Relaxed structures from a DFT study of these cases:
- MoOCl4 adsorbed on a full inhibitor layer of butanethiol (bound by BuSH → C4H9S* + ½ H2; 5.6 per nm²) on bare TiN(100)
- the reaction [C4H9S]* + MoOCl4 → Cl* + [C4H9S]MoOCl3 at a full inhibitor layer of butanethiol (bound by BuSH → C4H9S* + ½ H2; 5.6 per nm²) on bare TiN(100)
- the reaction MoOCl4 → MoOCl3* + Cl* at a full inhibitor layer of butanethiol (bound by BuSH → C4H9S* + ½ H2; 5.6 per nm²) on bare TiN(100)
- MoOCl4 adsorbed on a full inhibitor layer of butanethiol (bound by BuSH → C4H9S* + ½ H2; 5.6 per nm²), less one molecule per cell, on bare TiN(100)
- the reaction MoOCl4 → MoOCl3* + Cl* at a full inhibitor layer of butanethiol (bound by BuSH → C4H9S* + ½ H2; 5.6 per nm²), less one molecule per cell, on bare TiN(100)
- the reaction [C4H9S]* + MoOCl4 → Cl* + [C4H9S]MoOCl3* at a full inhibitor layer of butanethiol (bound by BuSH → C4H9S* + ½ H2; 5.6 per nm²), less one molecule per cell, on bare TiN(100)

They can include metastable forms and reference structures, such as a clean host or a free molecule. Learned potentials proposed many of the starting structures, and made any amorphous part.

A slab (C36ClH81N80S9Ti80), relaxed in r2SCAN+rVV10 with the first 80 atoms held:
287
Lattice="13.3585 0 0 0 13.3585 0 0 0 30" pbc="T T F"
N 0 0 6
N 6.679 0 6
Ti 4.676 0.668 6
Ti 11.355 0.668 6
N 2.672 1.336 6
N 9.351 1.336 6
Ti 0.668 2.004 6
Ti 7.347 2.004 6
N 5.343 2.672 6
N 12.023 2.672 6
Ti 3.34 3.34 6
Ti 10.019 3.34 6
N 1.336 4.008 6
N 8.015 4.008 6
Ti 6.011 4.676 6
Ti 12.691 4.676 6
N 4.008 5.343 6
N 10.687 5.343 6
Ti 2.004 6.011 6
Ti 8.683 6.011 6
N 0 6.679 6
N 6.679 6.679 6
Ti 4.676 7.347 6
Ti 11.355 7.347 6
N 2.672 8.015 6
N 9.351 8.015 6
Ti 0.668 8.683 6
Ti 7.347 8.683 6
N 5.343 9.351 6
N 12.023 9.351 6
Ti 3.34 10.019 6
Ti 10.019 10.019 6
N 1.336 10.687 6
N 8.015 10.687 6
Ti 6.011 11.355 6
Ti 12.691 11.355 6
N 4.008 12.023 6
N 10.687 12.023 6
Ti 2.004 12.691 6
Ti 8.683 12.691 6
Ti 0 0 8.112
Ti 6.679 0 8.112
N 4.676 0.668 8.112
N 11.355 0.668 8.112
Ti 2.672 1.336 8.112
Ti 9.351 1.336 8.112
N 0.668 2.004 8.112
N 7.347 2.004 8.112
Ti 5.343 2.672 8.112
Ti 12.023 2.672 8.112
N 3.34 3.34 8.112
N 10.019 3.34 8.112
Ti 1.336 4.008 8.112
Ti 8.015 4.008 8.112
N 6.011 4.676 8.112
N 12.691 4.676 8.112
Ti 4.008 5.343 8.112
Ti 10.687 5.343 8.112
N 2.004 6.011 8.112
N 8.683 6.011 8.112
Ti 0 6.679 8.112
Ti 6.679 6.679 8.112
N 4.676 7.347 8.112
N 11.355 7.347 8.112
Ti 2.672 8.015 8.112
Ti 9.351 8.015 8.112
N 0.668 8.683 8.112
N 7.347 8.683 8.112
Ti 5.343 9.351 8.112
Ti 12.023 9.351 8.112
N 3.34 10.019 8.112
N 10.019 10.019 8.112
Ti 1.336 10.687 8.112
Ti 8.015 10.687 8.112
N 6.011 11.355 8.112
N 12.691 11.355 8.112
Ti 4.008 12.023 8.112
Ti 10.687 12.023 8.112
N 2.004 12.691 8.112
N 8.683 12.691 8.112
Ti 4.687 0.673 10.234
Ti 11.344 0.655 10.24
Ti 0.672 2.003 10.234
Ti 7.335 1.989 10.207
Ti 10.029 3.325 10.236
Ti 3.323 3.357 10.221
N 8.007 4.01 10.244
Ti 5.979 4.667 10.245
Ti 12.661 4.695 10.227
Ti 1.986 6.001 10.238
Ti 8.709 6.034 10.205
N 6.678 6.673 10.241
Ti 11.332 7.338 10.232
Ti 4.674 7.373 10.214
N 9.348 8.026 10.249
Ti 0.687 8.694 10.23
Ti 7.351 8.681 10.212
Ti 3.343 9.997 10.228
Ti 10.042 10.014 10.247
Ti 12.693 11.333 10.231
Ti 6.019 11.355 10.22
Ti 2.014 12.677 10.219
Ti 8.708 12.682 10.227
N 2.681 1.335 10.263
N 9.347 1.33 10.278
N 5.33 2.673 10.273
N 12.026 2.666 10.277
N 1.311 4.006 10.27
N 10.673 5.336 10.261
N 3.996 5.359 10.27
N 13.347 6.69 10.268
N 2.672 8 10.279
N 12.031 9.335 10.281
N 5.35 9.358 10.251
N 1.348 10.684 10.257
N 8.027 10.684 10.255
N 4.016 12.017 10.263
N 10.7 12.012 10.26
N 0.003 13.35 10.258
N 6.691 13.352 10.261
N 7.315 2.057 12.229
N 3.295 3.418 12.25
Ti 7.996 3.999 12.232
Ti 6.684 6.677 12.237
N 4.726 0.604 12.287
N 11.359 0.693 12.345
N 0.712 1.925 12.272
N 10.003 3.294 12.301
N 12.632 4.741 12.26
N 1.912 5.98 12.29
N 8.657 6.014 12.267
N 11.286 7.32 12.269
N 4.735 7.394 12.252
N 0.733 8.714 12.262
N 7.329 8.678 12.256
Ti 12.052 9.32 12.35
N 3.354 9.985 12.292
Ti 8.023 10.68 12.268
N 12.723 11.312 12.288
N 6.042 11.383 12.28
Ti 4.024 12 12.293
N 8.717 12.638 12.275
N 2.028 12.72 12.277
Ti 0.015 13.332 12.272
Ti 6.699 0.029 12.396
Ti 2.694 1.35 12.37
Ti 9.328 1.305 12.372
Ti 5.307 2.67 12.381
Ti 12.023 2.673 12.375
Ti 1.283 3.994 12.385
N 6 4.683 12.407
Ti 4.002 5.363 12.389
Ti 13.337 6.69 12.41
Ti 2.695 7.979 12.38
N 10.048 10.019 12.394
Ti 10.634 5.341 12.46
Ti 9.343 8.048 12.465
Ti 5.358 9.369 12.466
Ti 1.368 10.688 12.469
Ti 10.712 12.024 12.477
H 7.948 6.128 14.446
S 7.626 0.964 14.538
S 3.777 2.223 14.488
S 13.268 3.494 14.49
S 3.659 6.623 14.528
S 13.178 7.926 14.56
Cl 10.232 4.975 14.723
S 5.612 10.247 14.703
S 1.772 11.523 14.686
H 6.74 7.412 14.797
S 8.995 8.246 14.803
S 11.158 12.527 14.758
H 0.583 1.217 14.964
C 7.714 6.985 15.084
H 4.867 0.207 15.264
H 2.508 4.65 15.263
H 11.644 10.228 15.335
C 0.518 2.149 15.54
H 1.531 6.103 15.519
H 9.94 10.612 15.526
C 2.534 5.683 15.616
H 8.5 12.328 15.594
C 4.135 0.904 15.685
C 10.949 10.986 15.714
H 3.201 0.351 15.821
H 1.537 2.405 15.842
H 12.426 6.017 15.803
H 11.278 7.346 15.921
H 2.044 9.426 15.864
C 7.843 13.142 15.91
H 7.384 4.404 16.038
C 12.34 7.095 15.955
H 5.436 8.205 16.015
H 5.895 5.324 16.15
C 1.594 10.393 16.104
H 6.856 12.709 16.099
C 5.222 9.26 16.187
H 0.526 10.214 16.244
H 11.968 1.732 16.449
H 4.145 9.329 16.359
C 7.678 6.474 16.517
C 6.875 5.182 16.621
C 12.993 1.959 16.761
H 8.707 6.29 16.842
H 5.636 1.857 16.893
H 9.438 0.715 17.013
C 4.61 1.492 17.007
H 0.118 13.261 17.041
H 4.062 5.368 17.09
C 3.023 5.709 17.058
C 8.377 0.478 17.157
H 7.266 7.241 17.179
H 7.075 9.711 17.168
H 3.286 11.138 17.208
C 11.147 11.202 17.207
H 7.866 1.439 17.289
H 3.996 2.367 17.255
H 12.956 2.893 17.333
H 0.68 7.27 17.274
C 12.966 7.492 17.283
C 2.206 11.016 17.348
H 3.025 6.74 17.435
H 12.89 8.574 17.431
C 6.002 9.796 17.377
H 12.217 11.286 17.437
H 2.132 3.813 17.533
H 5.799 10.867 17.492
H 1.805 12.025 17.477
H 10.701 12.158 17.501
C 0.175 0.827 17.625
H 10.9 9.115 17.679
H 1.241 1.004 17.823
H 9.444 10.052 17.829
H 5.099 12.953 17.894
C 2.184 4.817 17.969
H 1.153 5.183 17.999
C 10.522 10.079 18.028
C 4.518 0.487 18.15
H 6.133 3.796 18.126
C 6.71 4.721 18.062
H 3.481 0.15 18.242
H 12.327 5.687 18.261
H 8.632 12.005 18.271
C 12.299 6.767 18.448
C 8.176 12.989 18.411
H 7.683 4.541 18.527
H 11.237 7.036 18.481
H 2.326 9.194 18.499
H 7.106 12.801 18.539
H 5.859 8.006 18.569
C 1.929 10.21 18.612
H 6.194 5.476 18.661
C 5.66 9.078 18.677
H 0.846 10.094 18.733
H 11.722 0.514 18.752
C 12.786 0.668 18.938
H 4.585 9.164 18.866
H 6.017 1.425 19.408
H 3.765 4.316 19.361
C 2.757 4.737 19.377
C 4.988 1.063 19.476
C 10.776 10.243 19.519
H 13.149 13.169 19.51
H 9.813 0.394 19.617
H 12.889 1.559 19.561
C 8.728 0.288 19.668
H 7.519 9.531 19.698
H 11.849 10.284 19.729
H 8.311 1.289 19.803
H 4.362 1.908 19.774
H 2.829 5.729 19.831
H 0.657 6.807 19.772
C 12.959 7.085 19.783
H 3.592 11.013 19.753
C 6.442 9.634 19.859
C 2.512 10.875 19.852
H 10.337 11.172 19.892
H 2.14 4.116 20.029
H 12.904 8.154 20
H 6.234 10.698 19.998
H 2.071 11.863 20.005
H 10.356 9.416 20.096
H 4.948 0.32 20.276
H 12.481 6.551 20.606
H 8.492 13.063 20.56
H 6.19 9.119 20.788
H 2.331 10.283 20.751

A molecule (C4Cl3H9MoOS), relaxed in r2SCAN+rVV10:
19
C4Cl3H9MoOS
C 0.153 1.474 2.332
C -0.058 0.713 1.031
C 0.629 1.389 -0.146
C 0.335 0.764 -1.501
S 0.967 -0.933 -1.724
H 1.217 1.562 2.565
H -0.255 2.485 2.267
H -0.33 0.971 3.169
H -1.129 0.617 0.823
H 0.327 -0.305 1.136
H 0.304 2.436 -0.207
H 1.71 1.414 0.019
H 0.835 1.321 -2.297
H -0.737 0.744 -1.711
Mo -0.551 -2.622 -1.112
O -0.809 -2.584 0.527
Cl 1.346 -3.903 -1.347
Cl -1.713 -4.35 -2.082
Cl -2.24 -1.193 -1.742

A slab (C36Cl4H81MoN80OS9Ti80), relaxed in r2SCAN+rVV10 with the first 80 atoms held:
292
Lattice="13.3585 0 0 0 13.3585 0 0 0 30" pbc="T T F"
N 0 0 6
N 6.679 0 6
Ti 4.676 0.668 6
Ti 11.355 0.668 6
N 2.672 1.336 6
N 9.351 1.336 6
Ti 0.668 2.004 6
Ti 7.347 2.004 6
N 5.343 2.672 6
N 12.023 2.672 6
Ti 3.34 3.34 6
Ti 10.019 3.34 6
N 1.336 4.008 6
N 8.015 4.008 6
Ti 6.011 4.676 6
Ti 12.691 4.676 6
N 4.008 5.343 6
N 10.687 5.343 6
Ti 2.004 6.011 6
Ti 8.683 6.011 6
N 0 6.679 6
N 6.679 6.679 6
Ti 4.676 7.347 6
Ti 11.355 7.347 6
N 2.672 8.015 6
N 9.351 8.015 6
Ti 0.668 8.683 6
Ti 7.347 8.683 6
N 5.343 9.351 6
N 12.023 9.351 6
Ti 3.34 10.019 6
Ti 10.019 10.019 6
N 1.336 10.687 6
N 8.015 10.687 6
Ti 6.011 11.355 6
Ti 12.691 11.355 6
N 4.008 12.023 6
N 10.687 12.023 6
Ti 2.004 12.691 6
Ti 8.683 12.691 6
Ti 0 0 8.112
Ti 6.679 0 8.112
N 4.676 0.668 8.112
N 11.355 0.668 8.112
Ti 2.672 1.336 8.112
Ti 9.351 1.336 8.112
N 0.668 2.004 8.112
N 7.347 2.004 8.112
Ti 5.343 2.672 8.112
Ti 12.023 2.672 8.112
N 3.34 3.34 8.112
N 10.019 3.34 8.112
Ti 1.336 4.008 8.112
Ti 8.015 4.008 8.112
N 6.011 4.676 8.112
N 12.691 4.676 8.112
Ti 4.008 5.343 8.112
Ti 10.687 5.343 8.112
N 2.004 6.011 8.112
N 8.683 6.011 8.112
Ti 0 6.679 8.112
Ti 6.679 6.679 8.112
N 4.676 7.347 8.112
N 11.355 7.347 8.112
Ti 2.672 8.015 8.112
Ti 9.351 8.015 8.112
N 0.668 8.683 8.112
N 7.347 8.683 8.112
Ti 5.343 9.351 8.112
Ti 12.023 9.351 8.112
N 3.34 10.019 8.112
N 10.019 10.019 8.112
Ti 1.336 10.687 8.112
Ti 8.015 10.687 8.112
N 6.011 11.355 8.112
N 12.691 11.355 8.112
Ti 4.008 12.023 8.112
Ti 10.687 12.023 8.112
N 2.004 12.691 8.112
N 8.683 12.691 8.112
Ti 4.695 0.655 10.215
Ti 11.374 0.671 10.216
N 2.678 1.336 10.235
Ti 0.653 1.997 10.209
Ti 7.363 2.023 10.24
Ti 10.022 3.321 10.244
Ti 5.996 4.661 10.245
Ti 12.701 4.686 10.221
N 10.681 5.347 10.24
Ti 1.981 6.004 10.241
Ti 8.663 6.026 10.21
Ti 4.682 7.335 10.238
Ti 11.338 7.373 10.222
Ti 0.678 8.689 10.222
Ti 7.329 8.678 10.237
Ti 3.332 10 10.233
Ti 10.024 10.033 10.22
Ti 12.676 11.343 10.232
Ti 6.028 11.357 10.222
Ti 2.019 12.665 10.202
Ti 8.674 12.699 10.246
N 6.685 0.013 10.269
N 9.361 1.331 10.278
N 5.342 2.665 10.274
N 12.025 2.681 10.26
Ti 3.339 3.361 10.252
N 1.329 4.001 10.276
N 8.016 4.015 10.277
N 3.993 5.345 10.281
N 6.672 6.668 10.274
N 13.344 6.692 10.267
N 2.673 7.998 10.274
N 9.337 8.032 10.263
N 12.025 9.35 10.265
N 5.336 9.353 10.269
N 1.331 10.685 10.263
N 8.02 10.683 10.269
N 4.019 12.004 10.258
N 10.683 12.036 10.268
N 0.012 13.341 10.262
N 4.621 0.617 12.248
N 11.447 0.694 12.241
Ti 2.692 1.333 12.215
N 0.713 1.933 12.238
Ti 10.679 5.35 12.222
N 8.725 6.057 12.234
N 10.078 10.059 12.248
N 6.075 11.388 12.249
N 2.08 12.698 12.217
N 7.423 2.04 12.292
N 5.937 4.638 12.308
N 12.649 4.748 12.28
N 1.904 5.979 12.298
N 11.275 7.341 12.281
N 4.727 7.374 12.267
N 0.72 8.71 12.257
N 7.276 8.651 12.296
N 3.271 9.978 12.291
N 12.627 11.328 12.295
N 8.617 12.666 12.297
Ti 6.669 0.04 12.376
Ti 9.39 1.335 12.391
Ti 5.346 2.664 12.392
Ti 12.057 2.665 12.375
N 3.325 3.328 12.433
N 10.037 3.346 12.416
Ti 1.271 4.001 12.372
Ti 8.024 4.024 12.397
Ti 3.975 5.332 12.404
Ti 6.693 6.646 12.387
Ti 13.326 6.723 12.376
Ti 2.684 7.98 12.377
Ti 9.327 8.06 12.374
Ti 12.032 9.337 12.381
Ti 5.338 9.365 12.382
Ti 1.333 10.706 12.376
Ti 8.026 10.682 12.379
Ti 4.032 11.979 12.363
Ti 10.684 12.054 12.382
Ti 0.035 13.318 12.372
S 10.283 0.124 14.483
S 6.067 1.473 14.518
S 13.297 3.008 14.508
S 7.677 5.414 14.526
S 3.611 6.686 14.52
S 12.939 8.161 14.537
S 8.935 9.496 14.5
S 4.933 10.777 14.495
S 0.977 12.163 14.475
H 3.982 0.294 14.766
H 12.011 4.995 14.904
H 2.769 9.91 15.136
H 8.071 12.747 15.138
H 3.452 2.729 15.219
H 10.382 3.195 15.227
H 1.446 5.836 15.171
H 6.763 8.695 15.193
H 12.161 11.428 15.221
H 5.544 4.577 15.282
H 10.756 7.394 15.265
C 4.599 0.914 15.432
C 12.288 4.13 15.521
C 2.403 5.976 15.686
C 7.719 8.869 15.7
C 3.716 10.086 15.659
C 13.123 11.613 15.712
C 9.018 12.926 15.659
C 6.511 4.75 15.764
C 11.713 7.591 15.763
H 1.911 0.992 16.04
C 3.776 2.05 16.021
H 2.778 4.991 15.976
H 8.088 7.898 16.038
H 4.102 9.11 15.966
C 11.052 3.421 16.063
H 6.899 3.778 16.08
H 0.125 10.658 16.1
H 9.356 11.967 16.059
H 4.954 0.249 16.224
H 12.085 6.646 16.161
H 8.477 1.534 16.331
H 12.926 4.493 16.331
H 12.625 0.23 16.397
H 11.357 2.454 16.477
H 11.11 9.513 16.526
H 7.124 10.772 16.507
H 3.017 11.916 16.541
H 5.949 6.645 16.601
H 1.847 7.844 16.579
H 4.398 2.637 16.705
C 8.859 0.602 16.763
C 2.556 1.507 16.759
H 1.435 3.351 16.768
H 10.103 5.229 16.771
C 12.99 12.646 16.822
C 6.379 5.698 16.946
C 2.248 6.878 16.904
C 11.544 8.582 16.905
C 7.557 9.833 16.867
C 3.518 10.997 16.861
C 10.304 4.215 17.135
H 9.846 0.83 17.18
H 0.622 12.856 17.239
H 9.322 3.75 17.278
H 7.38 5.927 17.332
H 3.239 7.074 17.329
H 12.533 8.832 17.308
H 8.546 10.077 17.272
H 4.495 11.293 17.261
H 2.884 0.756 17.485
C 1.769 2.589 17.475
H 11.075 11.964 17.533
H 6.947 13.28 17.491
H 0.355 6.099 17.561
H 9.686 7.766 17.632
H 5.704 9.002 17.577
H 1.745 9.997 17.558
H 4.516 4.922 17.72
C 7.946 0.139 17.89
C 12.069 12.181 17.942
H 0.884 2.18 17.972
C 1.352 6.277 17.982
C 10.68 8.011 18.026
C 6.693 9.252 17.98
C 2.712 10.32 17.964
C 5.531 5.13 18.081
H 2.375 3.078 18.239
H 1.741 5.299 18.28
H 7.128 8.304 18.312
H 3.228 9.404 18.275
H 12.444 11.235 18.348
H 8.326 12.553 18.294
H 5.942 4.165 18.399
H 12.012 4.73 18.4
H 11.115 7.065 18.364
C 11.03 4.255 18.474
H 7.405 2.104 18.634
H 11.594 0.806 18.677
H 11.188 3.244 18.857
H 10.128 9.921 18.907
H 6.103 11.145 18.881
H 1.944 12.126 18.888
C 7.852 1.175 19
H 5.018 7.032 18.996
H 0.809 8.142 18.962
O 4.573 1.806 19.084
C 11.963 13.209 19.06
H 10.455 4.805 19.221
C 1.231 7.165 19.213
C 10.551 8.96 19.21
C 6.545 10.189 19.171
C 2.494 11.225 19.165
C 5.473 6.076 19.273
H 8.844 1.413 19.393
H 12.938 0.036 19.516
H 6.477 6.287 19.65
H 7.516 10.404 19.624
H 3.444 11.55 19.598
H 2.21 7.333 19.669
H 11.527 9.158 19.659
H 7.241 0.822 19.831
H 11.281 12.88 19.847
H 5.91 9.752 19.944
H 0.593 6.704 19.969
H 9.907 8.541 19.986
H 1.929 10.723 19.952
H 4.895 5.648 20.09
Mo 4.163 1.938 20.686
Cl 2.958 3.929 20.843
Cl 2.093 0.905 20.873
Cl 5.048 0.025 21.642
Cl 5.924 3.098 21.628

A slab (C36Cl4H81MoN80OS9Ti80), relaxed in r2SCAN+rVV10 with the first 80 atoms held:
292
Lattice="13.3585 0 0 0 13.3585 0 0 0 30" pbc="T T F"
N 0 0 6
N 6.679 0 6
Ti 4.676 0.668 6
Ti 11.355 0.668 6
N 2.672 1.336 6
N 9.351 1.336 6
Ti 0.668 2.004 6
Ti 7.347 2.004 6
N 5.343 2.672 6
N 12.023 2.672 6
Ti 3.34 3.34 6
Ti 10.019 3.34 6
N 1.336 4.008 6
N 8.015 4.008 6
Ti 6.011 4.676 6
Ti 12.691 4.676 6
N 4.008 5.343 6
N 10.687 5.343 6
Ti 2.004 6.011 6
Ti 8.683 6.011 6
N 0 6.679 6
N 6.679 6.679 6
Ti 4.676 7.347 6
Ti 11.355 7.347 6
N 2.672 8.015 6
N 9.351 8.015 6
Ti 0.668 8.683 6
Ti 7.347 8.683 6
N 5.343 9.351 6
N 12.023 9.351 6
Ti 3.34 10.019 6
Ti 10.019 10.019 6
N 1.336 10.687 6
N 8.015 10.687 6
Ti 6.011 11.355 6
Ti 12.691 11.355 6
N 4.008 12.023 6
N 10.687 12.023 6
Ti 2.004 12.691 6
Ti 8.683 12.691 6
Ti 0 0 8.112
Ti 6.679 0 8.112
N 4.676 0.668 8.112
N 11.355 0.668 8.112
Ti 2.672 1.336 8.112
Ti 9.351 1.336 8.112
N 0.668 2.004 8.112
N 7.347 2.004 8.112
Ti 5.343 2.672 8.112
Ti 12.023 2.672 8.112
N 3.34 3.34 8.112
N 10.019 3.34 8.112
Ti 1.336 4.008 8.112
Ti 8.015 4.008 8.112
N 6.011 4.676 8.112
N 12.691 4.676 8.112
Ti 4.008 5.343 8.112
Ti 10.687 5.343 8.112
N 2.004 6.011 8.112
N 8.683 6.011 8.112
Ti 0 6.679 8.112
Ti 6.679 6.679 8.112
N 4.676 7.347 8.112
N 11.355 7.347 8.112
Ti 2.672 8.015 8.112
Ti 9.351 8.015 8.112
N 0.668 8.683 8.112
N 7.347 8.683 8.112
Ti 5.343 9.351 8.112
Ti 12.023 9.351 8.112
N 3.34 10.019 8.112
N 10.019 10.019 8.112
Ti 1.336 10.687 8.112
Ti 8.015 10.687 8.112
N 6.011 11.355 8.112
N 12.691 11.355 8.112
Ti 4.008 12.023 8.112
Ti 10.687 12.023 8.112
N 2.004 12.691 8.112
N 8.683 12.691 8.112
Ti 4.695 0.655 10.214
Ti 11.374 0.67 10.217
N 2.678 1.336 10.236
Ti 0.652 1.997 10.209
Ti 7.363 2.023 10.24
Ti 10.022 3.321 10.244
Ti 5.996 4.66 10.245
Ti 12.699 4.687 10.221
N 10.68 5.347 10.24
Ti 1.981 6.003 10.241
Ti 8.663 6.025 10.209
Ti 4.682 7.334 10.238
Ti 11.338 7.373 10.222
Ti 0.678 8.689 10.223
Ti 7.329 8.678 10.237
Ti 3.332 10 10.233
Ti 10.024 10.034 10.22
Ti 12.677 11.344 10.232
Ti 6.028 11.357 10.222
Ti 2.018 12.665 10.203
Ti 8.674 12.7 10.245
N 6.685 0.013 10.27
N 9.361 1.331 10.279
N 5.342 2.665 10.275
N 12.026 2.681 10.26
Ti 3.339 3.361 10.252
N 1.328 4 10.277
N 8.015 4.015 10.278
N 3.993 5.346 10.282
N 6.672 6.668 10.276
N 13.344 6.692 10.267
N 2.673 7.997 10.276
N 9.337 8.033 10.264
N 12.025 9.35 10.266
N 5.336 9.353 10.27
N 1.331 10.685 10.265
N 8.02 10.683 10.27
N 4.019 12.004 10.259
N 10.683 12.036 10.27
N 0.012 13.341 10.263
N 4.62 0.617 12.249
N 11.447 0.694 12.241
Ti 2.692 1.333 12.216
N 0.712 1.933 12.238
Ti 10.678 5.351 12.223
N 8.725 6.057 12.232
N 10.078 10.059 12.247
N 6.075 11.388 12.249
N 2.08 12.698 12.218
N 7.424 2.041 12.291
N 5.936 4.638 12.307
N 12.649 4.748 12.28
N 1.904 5.979 12.296
N 11.275 7.341 12.279
N 4.727 7.374 12.268
N 0.72 8.709 12.257
N 7.275 8.651 12.295
N 3.27 9.977 12.289
N 12.627 11.327 12.294
N 8.616 12.666 12.296
Ti 6.669 0.039 12.377
Ti 9.389 1.335 12.394
Ti 5.346 2.663 12.395
Ti 12.056 2.665 12.377
N 3.324 3.328 12.435
N 10.036 3.346 12.417
Ti 1.271 4 12.37
Ti 8.024 4.024 12.399
Ti 3.975 5.331 12.407
Ti 6.692 6.647 12.387
Ti 13.326 6.723 12.377
Ti 2.684 7.98 12.377
Ti 9.328 8.06 12.375
Ti 12.032 9.337 12.382
Ti 5.337 9.365 12.384
Ti 1.333 10.704 12.377
Ti 8.025 10.682 12.381
Ti 4.032 11.981 12.363
Ti 10.683 12.053 12.384
Ti 0.036 13.318 12.374
S 10.283 0.125 14.483
S 6.074 1.474 14.518
S 13.297 3.004 14.507
S 7.681 5.415 14.524
S 3.613 6.678 14.522
S 12.936 8.159 14.538
S 8.933 9.5 14.499
S 4.931 10.778 14.495
S 0.975 12.163 14.475
H 4.004 0.274 14.785
H 12.007 4.987 14.905
H 2.768 9.909 15.131
H 8.071 12.755 15.147
H 3.439 2.705 15.203
H 10.386 3.184 15.242
H 1.44 5.848 15.166
H 6.76 8.703 15.193
H 12.158 11.433 15.22
H 5.555 4.574 15.295
H 10.74 7.421 15.252
C 4.613 0.911 15.441
C 12.291 4.126 15.523
C 2.4 5.967 15.683
C 7.716 8.875 15.699
C 3.715 10.084 15.656
C 13.121 11.613 15.711
C 9.021 12.929 15.664
C 6.526 4.748 15.77
C 11.699 7.593 15.754
C 3.776 2.044 16.015
H 2.761 4.973 15.96
H 8.083 7.903 16.036
H 4.1 9.107 15.959
H 1.924 0.964 16.058
C 11.06 3.414 16.075
H 6.919 3.777 16.082
H 12.052 6.637 16.141
H 0.12 10.655 16.095
H 9.358 11.969 16.061
H 4.977 0.263 16.243
H 8.486 1.538 16.342
H 12.932 4.493 16.328
H 12.632 0.23 16.404
H 11.37 2.448 16.488
H 11.134 9.519 16.54
H 7.128 10.779 16.508
H 3.014 11.91 16.546
H 5.953 6.635 16.619
H 1.911 7.844 16.594
H 4.392 2.652 16.686
C 8.873 0.605 16.77
C 2.567 1.496 16.767
H 1.429 3.328 16.758
H 10.106 5.219 16.783
C 12.992 12.643 16.825
C 2.258 6.856 16.911
C 11.547 8.574 16.908
C 7.556 9.838 16.868
C 3.513 10.989 16.862
C 6.404 5.695 16.954
C 10.315 4.207 17.148
H 9.864 0.834 17.175
H 0.624 12.846 17.243
H 9.337 3.737 17.3
H 7.41 5.94 17.318
H 12.54 8.798 17.317
H 8.546 10.076 17.275
H 4.489 11.281 17.267
H 3.247 6.998 17.363
H 2.907 0.758 17.501
C 1.77 2.578 17.473
H 0.305 6.2 17.517
H 1.738 9.983 17.544
H 11.072 11.968 17.532
H 6.967 13.292 17.526
H 9.67 7.789 17.616
H 5.698 9.014 17.572
H 4.571 4.889 17.773
C 7.974 0.144 17.908
C 12.068 12.178 17.943
H 0.89 2.167 17.973
C 1.305 6.286 17.957
C 10.666 8.01 18.019
C 6.687 9.259 17.978
C 2.703 10.303 17.957
C 5.592 5.114 18.108
H 2.373 3.08 18.232
H 1.616 5.272 18.225
H 11.08 7.051 18.349
H 7.117 8.31 18.311
H 3.218 9.385 18.262
H 12.437 11.227 18.344
H 8.354 12.553 18.304
H 6.026 4.156 18.415
H 12.029 4.738 18.399
C 11.052 4.255 18.481
H 11.607 0.804 18.685
H 7.46 2.11 18.668
H 11.221 3.246 18.865
H 10.149 9.922 18.915
H 6.11 11.157 18.877
H 1.927 12.1 18.894
C 7.905 1.177 19.023
H 5.062 7.004 19.039
H 0.895 8.153 18.994
O 4.62 1.824 19.059
C 11.966 13.201 19.065
H 10.478 4.8 19.233
C 1.234 7.138 19.217
C 10.549 8.949 19.212
C 6.541 10.197 19.169
C 2.48 11.198 19.165
C 5.549 6.06 19.301
H 8.905 1.406 19.401
H 12.942 0.018 19.524
H 6.56 6.295 19.644
H 7.511 10.402 19.627
H 3.426 11.523 19.603
H 2.216 7.211 19.692
H 11.527 9.122 19.668
H 11.28 12.875 19.848
H 7.304 0.826 19.862
H 0.549 6.704 19.947
H 5.897 9.765 19.938
H 1.914 10.687 19.946
H 9.893 8.537 19.98
H 5.008 5.619 20.136
Mo 4.191 1.933 20.659
Cl 2.112 0.915 20.816
Cl 3.002 3.933 20.816
Cl 5.054 13.351 21.581
Cl 5.942 3.06 21.653
